Relaxed point defects in Pr2MgPdO6 (P21/c)

Each is one defect in a periodic cell, named by the atoms that it adds and removes. Nearby atoms may have rearranged, and its site needn't be the most stable one. Unless it was free, the lattice is the bulk crystal's, which may come from another functional.

Pd in place of one Mg atom (Mg7O48Pd9Pr16, charge +1, atomic moments summing to 1 μB), loosely relaxed in r2SCAN:
80
Lattice="-11.0312 0 0.0074 -5.4951 5.641 7.8486 5.4951 5.641 -7.8486" pbc="T T T"
Pr 2.594 5.329 -5.875
O -6.097 5.829 -5.906
O -0.453 5.77 -5.865
Pr -2.785 5.348 -5.839
O -4.406 4.009 -4.284
O 1.104 4.012 -4.271
O -3.932 6.807 -4.298
O 1.583 6.812 -4.273
Mg -8.282 2.82 -3.916
Mg -2.766 2.82 -3.92
Pd -5.52 5.644 -3.941
Pd -0.01 5.653 -3.921
Mg -8.282 8.461 -3.916
O -7.121 4.484 -3.58
O -1.612 4.491 -3.578
O -6.64 7.272 -3.57
O -1.144 7.262 -3.569
Pr -5.588 3.124 -1.964
Pr -0.051 3.157 -1.997
O -5.069 5.548 -2.009
O 0.465 5.556 -1.981
Pr -8.205 5.93 -1.963
Pr -2.698 5.923 -1.955
Pr -0.074 8.686 -1.97
O -8.74 2.705 -1.935
O -3.239 2.698 -1.944
O -8.747 8.329 -1.929
O -3.25 8.317 -1.94
Pr -5.589 8.736 -1.947
O -6.658 1.67 -0.357
O -1.112 1.672 -0.431
O -1.621 4.432 -0.377
O -7.125 4.473 -0.365
O -1.178 7.279 -0.353
O -1.685 10.075 -0.43
O -6.693 7.298 -0.326
O -7.154 10.093 -0.347
Pd -11.03 -0.001 0.008
Mg -5.514 -0.001 0.004
Pd -8.252 2.843 0.005
Pd -2.753 2.813 -0.003
Mg -11.03 5.641 0.008
Mg -5.514 5.641 0.004
Pd -2.776 8.439 0.003
Pd -8.275 8.468 0.012
O -4.335 3.983 0.334
O -9.342 1.205 0.436
O -3.873 1.187 0.355
O -9.851 4.001 0.361
O -9.408 6.849 0.385
O -3.903 6.809 0.375
O -9.915 9.609 0.441
O -4.369 9.612 0.366
O -7.778 2.964 1.949
O -2.281 2.952 1.938
O -2.287 8.576 1.944
Pr -5.439 2.545 1.956
Pr -10.954 2.595 1.978
Pr -8.33 5.358 1.963
Pr -2.823 5.35 1.971
O -11.494 5.726 1.99
O -5.959 5.733 2.018
Pr -10.977 8.125 2.006
Pr -5.44 8.158 1.972
O -7.789 8.583 1.952
O -9.883 4.018 3.578
O -4.387 4.009 3.578
O -9.415 6.79 3.587
O -3.906 6.797 3.589
Mg -8.262 2.82 3.929
Pd -11.018 5.628 3.93
Pd -5.507 5.636 3.948
O -12.611 4.469 4.281
O -7.096 4.474 4.306
O -12.131 7.269 4.28
O -6.622 7.272 4.294
Pr -8.243 5.933 5.848
O -10.574 5.51 5.874
O -4.93 5.451 5.914
Pr -13.621 5.952 5.884
